Relaxed surfaces of YZr5N8 (I-4)

Miller indices refer to the conventional cell with roughly a = 6.8 Å, c = 6.8 Å. A slab's termination, or an adsorbate's site, needn't be the most stable one. Unless it was free, the lattice is the bulk crystal's, which may come from another functional.

A (110) slab (24 N, 3 Y and 15 Zr atoms), relaxed in r2SCAN with the first 17 atoms held:
42
Lattice="5.9186 0 0 -1.9717 5.5805 0 0 0 29.2041" pbc="T T F"
N 4.207 3.842 11.89
Zr -0.006 5.234 11.853
Y 1.973 2.79 12.482
Zr 4.937 1.738 13.112
N 2.222 5.246 13.075
N 1.217 0.694 13.698
N 0.165 3.551 13.724
Zr 3.969 4.522 14.287
N 3.231 2.419 14.398
Zr 2.959 0 14.898
N 5.149 1.062 15.399
Zr 0.968 2.458 15.51
N -0.652 4.129 16.073
N 2.223 4.169 16.099
N 2.233 1.052 16.722
Zr 3.939 2.444 16.685
Y 0 0 17.314
Y 5.738 0.326 7.639
N 0.386 2.359 8.266
Zr 1.086 4.342 8.565
N 3.98 0.715 8.815
N 3.055 3.547 8.928
N -0.749 5.207 9.207
Zr 2.007 1.674 9.526
Zr 4.808 2.776 9.928
N 1.13 3.884 10.625
Zr 2.96 5.263 10.739
N 0.292 1.332 11.211
N 3.325 1.352 11.243
Zr 0.869 4.426 17.806
N 0.216 2.355 17.882
N 3.426 3.288 18.605
N 4.027 0.489 18.874
Zr 2.06 1.738 19.024
N -0.819 5.31 19.347
Zr -0.806 2.29 19.857
N 1.188 3.498 20.175
N 3.65 0.748 20.328
Zr 3.073 4.569 20.283
N 0.659 0.683 20.378
Zr 0.089 4.875 21.255
N 4.491 3.574 21.431

A (110) slab (48 N, 6 Y and 30 Zr atoms), relaxed in r2SCAN:
84
Lattice="6.8352 0 0 0 9.6644 0 0 0 29.7965" pbc="T T F"
Y 6.829 0.459 7.617
N 2.054 1.273 8.194
N 5.712 6.13 8.361
Zr 4.089 1.884 8.6
Zr 0.853 6.5 8.622
N 4.625 9.419 8.74
N 6.193 2.171 8.762
N 1.158 4.492 8.989
N 0.41 8.608 9.121
Zr 5.72 4.413 9.546
N 2.923 7.17 9.463
Zr 2.412 9.329 9.509
N 3.69 3.659 9.572
Zr 5.045 7.564 9.743
Zr 1.444 2.703 9.845
N 3.844 1.256 10.636
Zr 6.014 0.709 10.692
N 0.536 6.201 10.686
Zr 2.672 5.37 10.762
N 2.951 7.678 10.88
N 1.265 0.54 11.222
N 6.389 2.925 11.221
N 4.763 5.449 11.262
N 5.584 8.491 11.719
Zr 4.233 2.965 11.917
N 2.092 3.583 11.875
Zr 0.767 7.881 11.903
Y 0.066 4.799 12.466
Y 3.466 9.59 12.466
Zr 0.938 1.832 13.039
N 5.638 1.211 13.058
N 2.314 6.045 13.096
Zr 4.421 6.564 13.12
N 3.068 1.886 13.677
N 4.756 4.243 13.721
N 6.522 6.766 13.687
N 1.378 9.055 13.696
Zr 2.61 4.206 14.348
N 3.98 8.419 14.348
Zr 6.071 9.085 14.335
N 0.483 3.609 14.421
Zr 5.243 2.416 14.898
Zr 1.855 7.248 14.898
Zr 2.61 0.627 15.449
N 0.483 1.223 15.376
N 3.98 6.078 15.449
Zr 6.071 5.412 15.462
N 4.756 0.589 16.075
N 3.068 2.946 16.12
N 1.378 5.442 16.1
N 6.522 7.731 16.11
N 5.638 3.621 16.739
Zr 4.421 7.932 16.677
N 2.314 8.452 16.701
Zr 0.938 3 16.757
Y 0.066 0.033 17.331
Y 3.466 4.906 17.331
N 2.092 1.249 17.922
Zr 4.233 1.867 17.88
Zr 0.767 6.616 17.894
N 5.584 6.006 18.077
N 4.763 9.047 18.534
N 6.389 1.907 18.576
N 1.265 4.292 18.575
N 2.951 6.818 18.916
Zr 2.672 9.127 19.034
Zr 6.014 4.123 19.105
N 0.536 8.296 19.11
N 3.844 3.576 19.16
Zr 1.444 2.129 19.951
Zr 5.045 6.932 20.053
N 3.69 1.173 20.224
Zr 5.72 0.419 20.251
Zr 2.412 5.167 20.287
N 2.923 7.326 20.334
N 0.41 5.888 20.676
N 1.158 0.341 20.808
N 6.193 2.661 21.034
N 4.625 5.077 21.056
Zr 4.089 2.948 21.197
Zr 0.853 7.996 21.175
N 5.712 8.367 21.435
N 2.054 3.559 21.602
Y 6.829 4.373 22.179

A (100) slab (24 N, 3 Y and 15 Zr atoms), relaxed in r2SCAN with the first 16 atoms held:
42
Lattice="6.8352 0 0 0 6.8337 0 0 0 25.4563" pbc="T T F"
N 0.423 6.357 10.973
N 1.269 3.857 11.067
Zr 5.983 4.248 11.509
Zr 2.566 6.003 11.484
N 4.687 6.393 11.927
N 3.841 3.893 12.021
Zr 4.269 1.721 12.374
N 6.412 2.233 12.729
N 2.148 1.278 12.765
Y 0 0 13.205
Zr 1.709 3.417 13.205
N 2.148 5.555 13.646
N 6.412 4.601 13.682
Zr 4.269 5.113 14.036
N 3.841 2.94 14.389
N 4.687 0.441 14.484
N 4.276 1.609 7.803
Zr 6.304 2.055 8.097
N 0.299 0.218 8.296
Zr 2.488 0.816 8.312
N 1.416 2.905 8.469
Zr 0.86 4.992 9.098
N 2.94 5.682 9.218
N 5.64 4.697 9.38
Y 3.639 3.413 9.499
Zr 5.085 6.738 9.768
N 5.719 2.045 10.139
N 2.994 1.213 10.318
Zr 0.899 1.73 10.795
Zr 2.55 0.85 14.814
Zr 5.996 2.611 14.913
N 0.471 0.541 15.34
N 1.237 3.202 15.691
N 5.191 4.723 16.007
Zr 0.537 5.248 15.954
N 2.71 6.3 16.639
Y 3.587 3.244 16.694
Zr 4.814 6.789 16.674
N 2.816 0.891 17.039
N 5.511 2.01 16.963
Zr 0.587 1.251 17.298
N 6.715 6.279 17.694

A (121) slab (32 N, 4 Y and 20 Zr atoms), relaxed in r2SCAN with the first 22 atoms held:
56
Lattice="5.9186 0 0 -0.0017 9.6654 0 0 0 26.2713" pbc="T T F"
Zr 1.964 2.403 11.237
Zr 4.929 8.459 11.216
N 0.258 3.627 11.9
Y 3.943 4.834 11.913
Zr 0.988 6.061 11.895
N 3.187 7.258 11.908
Zr 4.911 1.803 12.247
Zr 1.992 9.07 12.275
N 3.174 2.957 13.041
N 0.245 7.837 12.962
N 1.256 1.282 13.23
N 4.107 9.629 13.247
N 2.219 5.45 13.672
N 5.263 5.471 13.714
Zr 0.984 3.627 14.006
Zr 3.935 7.237 14.027
Y 5.917 0.002 14.703
Zr 2.962 1.229 14.684
N 5.16 2.425 14.698
N 2.23 8.46 14.69
Zr 0.964 6.636 15.037
Zr 3.965 4.238 15.065
N 3.508 1.712 7.782
N 5.554 9.002 7.914
N 1.477 5.301 8.082
N 4.433 5.182 8.194
Zr 0.106 6.772 8.174
Zr 2.945 3.577 8.417
N 4.583 8.688 8.629
Y 1.956 0.322 8.757
N 1.058 2.448 9.127
N 1.601 7.845 9.144
Zr 4.871 1.265 9.191
Zr 3.002 6.411 9.298
Zr 0.069 4.233 9.551
N 4.16 3.037 10.209
N 5.353 6.375 10.401
N 2.131 4.837 10.498
N 3.26 0.546 10.77
N 0.3 0.446 10.889
N 2.254 2.932 15.724
N 5.154 7.832 15.774
N 3.215 6.133 16.037
N 0.278 4.773 16.082
N 4.216 0.638 16.809
Zr 2.782 8.392 16.842
N 1.317 0.517 16.908
Zr 5.847 2.691 16.922
Zr 4.897 6.044 17.332
N 4.1 3.837 17.546
N 1.029 7.202 17.511
Zr 2.764 2.092 17.627
Y 1.997 5.094 17.714
Zr 5.653 8.886 17.68
N 1.213 3.115 18.444
N 4.108 7.652 18.378

A (130) slab (40 N, 5 Y and 25 Zr atoms), relaxed in r2SCAN with the first 28 atoms held:
70
Lattice="6.8352 0 0 -3.4176 10.8051 0 0 0 27.0697" pbc="T T F"
N -0.423 3.319 11.585
Y 3.418 6.483 11.778
N -0.423 9.647 11.972
Zr 5.983 1.37 12.607
N 1.269 5.41 12.601
Zr -2.566 9.472 12.569
N 3.841 1.967 12.781
Zr 1.709 3.242 12.859
N 3.841 4.516 12.937
N -1.269 7.305 12.852
N 2.148 9.983 12.866
N 1.269 1.074 13.117
Zr -0.852 5.113 13.111
Zr 0.852 7.816 13.148
N 2.995 7.641 13.746
Y 3.418 0 13.939
N -0.423 3.164 14.133
Zr 4.269 2.989 14.73
Zr 2.566 5.692 14.768
N -2.148 9.732 14.762
N 0.423 6.289 14.942
N 5.566 0.822 15.013
N 2.148 3.5 15.027
Zr -1.709 7.564 15.02
N 0.423 8.838 15.098
Zr 0.852 1.333 15.309
N 4.687 5.396 15.278
Zr 2.566 9.435 15.272
N 6.048 0.257 7.866
Zr 4.025 0.616 8.445
N 1.96 1.419 8.412
N -1.973 7.448 8.38
N 2.269 9.744 8.428
Zr 2.422 3.471 8.614
N 0.334 4.397 8.603
N 4.48 3.225 8.698
Zr -1.678 5.31 8.678
Zr -2.456 10.247 8.829
Zr 2.906 7.591 8.907
Y -0.255 2.223 9.34
N 2.903 5.556 9.419
N -0.415 9.886 9.419
N 4.606 1.108 10.415
Zr -0.933 7.981 10.376
Zr 0.849 5.217 10.483
N -1.291 5.69 10.639
N 3.771 8.478 10.63
N 0.402 0.275 10.68
N 2.161 3.095 10.671
N 1.171 7.542 10.669
Zr 1.655 9.747 10.772
Zr 2.469 0.852 11.071
Zr 4.329 3.417 11.125
N 2.943 1.044 16.039
N 3.06 7.526 16.177
Y -0.337 4.504 16.367
Zr -0.945 9.954 16.788
Zr 5.242 1.157 17.034
N 4.48 3.136 16.99
N 0.389 2.411 17.073
Zr 2.36 3.186 17.105
N 1.951 5.207 17.148
Zr 1.026 7.371 17.065
N -3.031 10.511 17.132
N -1.176 7.761 17.439
Zr 3.704 6.297 17.705
N 1.039 9.962 17.735
N -0.867 6.497 17.799
N 2.458 7.394 18.81
Y 2.837 9.469 18.826

A (001) slab (48 N, 6 Y and 30 Zr atoms), relaxed in r2SCAN with the first 32 atoms held:
84
Lattice="6.8337 0 0 0 13.6675 0 0 0 25.5529" pbc="T T F"
N 3.893 1.184 11.068
N 2.94 5.65 11.068
N 3.893 8.018 11.068
N 2.94 12.483 11.068
Y 3.417 3.417 11.491
Y 3.417 10.251 11.491
N 1.184 2.94 11.913
N 5.65 3.893 11.913
N 1.184 9.774 11.913
N 5.65 10.727 11.913
Zr 6.003 1.721 12.342
Zr 0.831 5.113 12.342
Zr 6.003 8.555 12.342
Zr 0.831 11.946 12.342
N 1.278 0.441 12.76
N 5.555 6.393 12.76
N 1.278 7.274 12.76
N 5.555 13.227 12.76
Zr 3.417 0 13.199
Zr 3.417 6.834 13.199
N 3.857 2.138 13.639
N 2.976 4.695 13.639
N 3.857 8.972 13.639
N 2.976 11.529 13.639
Zr 1.696 2.586 14.056
Zr 5.138 4.248 14.056
Zr 1.696 9.42 14.056
Zr 5.138 11.082 14.056
N 6.357 2.233 14.485
N 0.477 4.601 14.485
N 6.357 9.066 14.485
N 0.477 11.435 14.485
N 5.775 2.391 8.014
N 5.775 9.225 8.014
Y 6.676 0.32 8.181
Y 6.676 7.154 8.181
N 2.043 0.336 8.565
N 5.119 3.381 8.577
N 2.043 7.169 8.565
N 5.119 10.215 8.577
N 4.6 6.328 8.672
N 4.6 13.161 8.672
Zr 3.842 1.567 8.863
Zr 3.842 8.4 8.863
Zr 2.765 5.286 9.006
Zr 2.765 12.12 9.006
N 2.218 3.124 9.303
N 2.218 9.958 9.303
Zr 0.165 3.352 9.845
Zr 0.165 10.185 9.845
N 0.391 5.474 10.114
N 0.391 12.308 10.114
N 6.487 1.238 10.283
N 6.487 8.071 10.283
Zr 1.695 0.788 10.731
Zr 5.204 6.095 10.695
Zr 1.695 7.622 10.731
Zr 5.204 12.929 10.695
Y 6.811 0.01 14.779
Y 6.811 6.843 14.779
N 2.177 0.444 15.316
N 4.622 6.355 15.317
N 2.177 7.278 15.316
N 4.622 13.188 15.317
Zr 2.656 5.049 15.774
Zr 2.656 11.883 15.774
Zr 4.104 1.756 15.925
Zr 4.104 8.59 15.925
N 2.09 2.926 16.235
N 2.09 9.76 16.235
N 4.713 3.932 16.289
N 4.713 10.765 16.289
Zr 6.82 3.373 16.413
Zr 6.82 10.207 16.413
N 6.239 1.304 17.045
N 6.239 8.138 17.045
N 0.632 5.522 17.092
N 0.632 12.356 17.092
Zr 1.523 0.604 17.288
Zr 5.256 6.17 17.276
Zr 1.523 7.438 17.288
Zr 5.256 13.004 17.276
N 3.52 0.312 17.737
N 3.52 7.145 17.737

A (112) slab (32 N, 4 Y and 20 Zr atoms), relaxed in r2SCAN with the first 20 atoms held:
56
Lattice="5.9186 0 0 0 9.6644 0 0 0 26.4509" pbc="T T F"
Zr 3.952 0.629 11.822
Zr 1.004 1.805 11.836
N 4.659 2.916 11.796
N 1.724 9.072 11.834
Y 5.917 4.832 12.168
Zr 2.958 7.248 12.168
N 1.807 3.59 12.929
N 4.7 8.449 12.862
N 3.684 5.425 13.22
N 0.768 6.748 13.231
N 2.624 1.242 13.507
N 5.668 1.216 13.547
Zr 3.921 3.028 13.9
Zr 0.98 9.035 13.906
N 5.669 4.24 14.624
Zr 1.978 5.462 14.612
Zr 4.949 6.637 14.626
N 2.685 7.749 14.587
Y 3.943 0 14.958
Zr 0.984 2.416 14.958
N 3.82 7.134 7.761
N 0.596 1.623 7.863
N 1.005 4.896 8.048
Zr 2.06 3.056 8.096
N 3.537 1.171 8.21
Zr 4.597 8.913 8.432
Zr 5.082 5.727 8.641
Zr 2.11 6.47 8.804
N 3.818 4.113 8.876
N 0.51 7.846 8.924
Zr 5.015 2.261 9.054
Y 1.711 0.187 9.267
N 1.884 2.629 10.176
N 3.724 8.58 10.252
N 5.619 0.661 10.419
N 4.661 6.046 10.716
N 1.772 5.981 10.82
Zr 3.068 4.269 11.058
Zr 5.87 7.833 11.107
N 2.674 3.668 15.629
N 5.688 8.369 15.664
N 1.65 0.504 15.93
N 4.672 1.931 15.971
N 3.63 6.205 16.626
N 0.676 6.089 16.69
Zr 2.082 8.119 16.761
Zr 5.064 3.938 16.894
Zr 2.969 1.704 17.33
Zr 5.913 0.724 17.35
N 0.923 2.684 17.44
N 3.809 9.306 17.513
Zr 5.12 7.487 17.587
Y 2.218 4.635 17.806
N 0.219 5.604 17.948
N 0.767 8.702 18.265
N 3.828 3.223 18.359

A (111) slab (48 N, 6 Y and 30 Zr atoms), relaxed in r2SCAN with the first 36 atoms held:
84
Lattice="9.6654 0 0 4.8338 8.3699 0 0 0 28.1559" pbc="T T F"
N 9.028 1.844 11.651
N 6.71 8.019 11.713
Zr 7.262 0.697 12.388
Y 4.832 2.789 12.366
Zr 7.863 3.812 12.358
N 8.385 6.274 12.53
N 2.408 2.074 12.613
N 11.495 5.232 12.614
N 13.883 7.33 12.626
Zr 8.439 8.367 13.333
Zr 10.261 1.07 13.357
Zr 6.04 6.276 13.352
N 9.702 3.389 13.569
N 4.196 4.634 13.624
N 10.872 7.68 13.582
N 6.709 2.439 13.686
Y 9.664 5.579 14.338
Zr 12.696 6.602 14.331
Zr 2.43 3.486 14.361
N 8.384 0.694 14.503
N 4.216 1.75 14.598
N 7.241 4.864 14.586
N 6.663 8.022 14.587
Zr 6.039 0.696 15.325
Zr 8.437 2.787 15.306
Zr 5.428 3.86 15.329
N 4.87 6.178 15.541
N 10.871 2.1 15.555
N 9.028 7.424 15.597
N 11.542 5.229 15.659
Zr 3.029 1.022 16.304
Zr 7.262 6.276 16.334
Y 14.497 8.369 16.311
N 3.551 3.484 16.476
N 9.049 4.54 16.571
N 12.074 7.654 16.559
N 3.721 4.813 7.58
Y 9.237 6.372 7.648
N 10.177 4.347 7.739
N 11.062 7.663 7.772
Zr 2.313 3.465 8.451
N 7.312 5.003 8.535
Zr 12.509 6.397 8.612
Zr 5.276 4.399 8.766
N 4.39 2.228 8.991
Zr 8.737 3.577 8.97
Zr 5.939 0.57 9.295
N 7.833 1.681 9.333
N 4.839 6.339 9.638
N 8.784 7.5 9.583
N 1.322 2.034 9.679
N 11.737 5.048 9.979
N 4.002 3.128 10.106
Y 9.58 0.171 10.225
Zr 3.08 1.018 10.464
Zr 7.308 6.21 10.452
N 12.04 7.664 10.583
N 7.765 2.131 10.714
N 9.109 4.642 10.738
Zr 10.82 3.502 11.424
Zr 10.288 6.583 11.351
Zr 3.724 5.621 11.46
N 4.958 0.671 11.578
N 6.055 4.81 11.648
N 6.665 2.425 16.596
Zr 3.507 5.663 17.211
Zr 10.999 3.495 17.252
Zr 10.254 6.487 17.292
N 6.682 7.965 17.661
N 5.782 4.878 17.848
N 9.187 2.069 17.896
N 5.115 0.36 18.063
Zr 7.337 0.813 18.287
Zr 7.744 3.875 18.254
Y 4.791 2.712 18.381
N 11.501 5.212 18.366
N 2.559 1.91 18.541
N 8.251 6.091 18.628
N 13.864 7.628 18.709
Zr 0.855 1.065 19.229
Zr 5.812 6.527 19.222
Zr 8.304 8.033 19.205
N 6.815 2.448 19.429
N 6.624 8.005 20.439

A (103) slab (40 N, 5 Y and 25 Zr atoms), relaxed in r2SCAN with the first 28 atoms held:
70
Lattice="6.8337 0 0 3.4169 10.8053 0 0 0 26.8975" pbc="T T F"
N 2.94 8.469 11.393
Zr 2.586 0.823 11.684
N 6.393 4.054 11.973
Zr 1.721 3.762 12.51
Y 3.417 6.484 12.501
N 8.112 10.545 12.484
N 7.274 1.629 12.782
N 3.893 4.232 12.806
N 5.65 7.07 12.751
Zr 7.665 8.362 12.772
N 5.555 9.709 12.763
Zr 5.113 2.185 13.036
Zr 3.417 10.266 13.041
N 8.018 6.166 13.052
N 2.94 1.986 13.555
Zr 6.003 5.145 13.845
N 2.976 8.377 14.134
N 8.112 4.062 14.646
Y 3.417 0.001 14.662
Zr 5.138 8.084 14.672
N 5.65 0.587 14.912
Zr 0.831 1.88 14.934
N 5.555 3.226 14.925
N 3.857 5.951 14.943
N 7.31 8.555 14.967
Zr 3.417 3.783 15.202
Zr 8.529 6.507 15.197
N 4.601 10.488 15.214
N 3.758 5.053 8.012
N 7.654 6.629 8.144
N 1.089 1.633 8.214
Y 7.058 8.81 8.185
N 3.464 3.767 8.259
Zr 5.429 6.159 8.357
Zr 8.3 4.691 8.607
N 4.815 8.264 8.583
N 9.134 9.459 8.59
Zr 4.217 10.418 8.646
Zr 3.01 1.879 8.885
N 6.313 4.431 9.274
Zr 2.728 7.442 9.497
N 6.425 10.599 9.561
Y 6.814 2.322 10.221
N 4.767 6.396 10.389
Zr 8.519 10.297 10.45
Zr 4.179 4.183 10.487
N 2.155 5.426 10.458
N 2.181 2.725 10.636
N 7.282 8.147 10.58
N 3.897 10.769 10.63
N 4.637 1.83 10.71
Zr 5.191 8.596 10.938
Zr 6.866 5.951 11.058
N 6.406 6.228 15.83
Zr 9.747 9.527 16.163
N 3.03 2.138 16.474
Zr 5.107 1.495 16.692
Y 6.89 4.299 16.831
N 4.868 8.33 16.882
Zr 4.1 6.294 17.012
N 9.038 7.645 16.971
Zr 7.027 8.357 17.031
N 2.247 4.959 17.072
N 7.486 10.355 17.094
N 7.172 1.821 17.226
N 6.783 0.6 17.695
Zr 2.192 0.593 17.756
N 4.868 4.37 17.831
Zr 3.101 3.498 18.267
N 2.738 1.727 19.196

A (211) slab (32 N, 4 Y and 20 Zr atoms), relaxed in r2SCAN with the first 22 atoms held:
56
Lattice="5.9186 0 0 0.0017 9.6654 0 0 0 26.4343" pbc="T T F"
Y 3.945 -0.001 11.129
Zr 0.968 6.058 11.127
N 5.149 4.794 11.729
N 2.137 1.279 11.824
Zr 0.022 2.401 11.826
Zr 2.959 3.624 11.827
Zr 3.939 6.633 12.152
Zr 0.992 9.068 12.201
N 2.233 5.447 12.88
N 5.203 0.635 12.974
N 0.248 7.255 13.204
N 3.19 8.457 13.23
N 1.32 2.954 13.569
N 4.194 3.001 13.572
Zr 2.939 1.225 13.917
Y 5.919 4.832 13.919
N 1.204 9.626 14.519
N 4.11 6.111 14.614
Zr 1.995 7.233 14.616
Zr 4.933 8.456 14.617
Zr 5.91 1.8 14.942
Zr 2.964 4.235 14.991
N 5.802 8.873 7.692
Y 1.982 4.593 7.775
N 3.495 2.902 8.014
N 0.463 2.774 8.094
Zr 5.066 1.07 8.296
N 3.607 5.661 8.677
Zr 4.791 7.279 8.761
N 3.167 0.038 8.891
N 0.486 5.988 8.911
Zr 1.459 8.588 9.077
Zr 4.994 4.074 9.163
Zr 2.142 1.985 9.355
N 0.378 0.556 10.04
N 4.228 2.462 10.472
N 1.384 3.734 10.481
N 5.264 7.708 10.762
N 2.263 7.728 10.877
N 4.25 0.571 15.655
N 1.329 5.49 15.667
N 2.234 2.351 15.95
N 5.186 3.694 15.991
N 3.278 7.839 16.622
N 0.26 7.843 16.66
Y 1.797 0.142 16.829
Zr 4.831 5.919 16.863
Zr 0.924 3.479 17.309
Zr 3.912 2.523 17.365
N 3.026 4.559 17.431
N 0.035 1.511 17.532
Zr 1.797 6.307 17.622
Zr 4.687 9.322 17.63
N 3.585 7.435 17.987
N 0.231 5.191 18.302
N 3.263 0.874 18.366

A (310) slab (40 N, 5 Y and 25 Zr atoms), relaxed in r2SCAN with the first 28 atoms held:
70
Lattice="6.8352 0 0 -3.4176 10.8051 0 0 0 25.5617" pbc="T T F"
N -2.148 10.791 10.885
Zr 1.709 7.564 11.157
N 4.687 4.336 11.429
Zr 0.852 1.896 11.993
Zr 2.566 4.566 11.972
N -0.423 8.536 11.984
N 3.841 6.737 12.13
Y 3.418 0 12.237
N 5.566 1.352 12.224
N 0.423 4.068 12.345
N 2.148 9.453 12.251
N 2.995 2.269 12.491
Zr -0.852 6.239 12.503
Zr -2.566 8.909 12.482
N 1.269 6.469 13.046
Zr 5.126 3.242 13.318
N 1.269 0.014 13.59
Zr 5.983 0.244 14.133
N 2.995 4.214 14.145
Zr 0.852 8.379 14.154
N 0.423 2.415 14.291
N -1.269 5.131 14.412
Y 3.418 6.483 14.398
N -1.269 7.835 14.385
N 0.423 10.551 14.506
Zr 0.852 4.587 14.643
Zr 2.566 1.917 14.664
N 2.995 8.752 14.652
N 0.815 3.128 7.62
N 3.503 1.902 7.823
Zr 5.698 2.509 7.8
Y 3.54 8.728 7.826
N 6.155 0.244 7.94
Zr 0.618 10.717 7.96
N 2.643 6.173 8.149
N -1.478 7.375 8.104
N -1.415 10.148 8.054
Zr 2.675 3.951 8.225
Zr 0.476 6.854 8.39
N 4.804 4.184 8.728
Zr 1.407 1.23 8.781
N 1.115 8.652 8.988
N 2.11 5.783 9.513
Zr 4.375 6.239 9.672
N -0.536 1.985 9.829
Zr -1.003 9.044 9.838
N 3.896 0.24 10.026
N 2.145 3.04 10.123
Y 0.008 4.203 10.08
N 3.682 8.442 10.095
N -0.364 6.514 10.331
Zr 2.588 10.552 10.382
Zr 4.201 2.394 10.482
N 4.702 2.116 15.179
Zr -1.622 9.817 15.467
N 1.4 6.512 15.811
Zr -0.771 6.749 16.243
N 2.231 0.772 16.486
N 2.29 3.545 16.55
Zr 4.568 3.84 16.468
N 2.922 10.672 16.509
N 0.271 8.815 16.556
Zr 2.359 8.678 16.675
Zr 4.313 0.685 16.783
Y 0.361 2.094 16.885
N 4.042 5.965 16.948
N -0.176 4.666 16.982
N 3.934 7.258 17.212
Zr 1.764 5.208 17.404
N 4.98 2.332 17.771
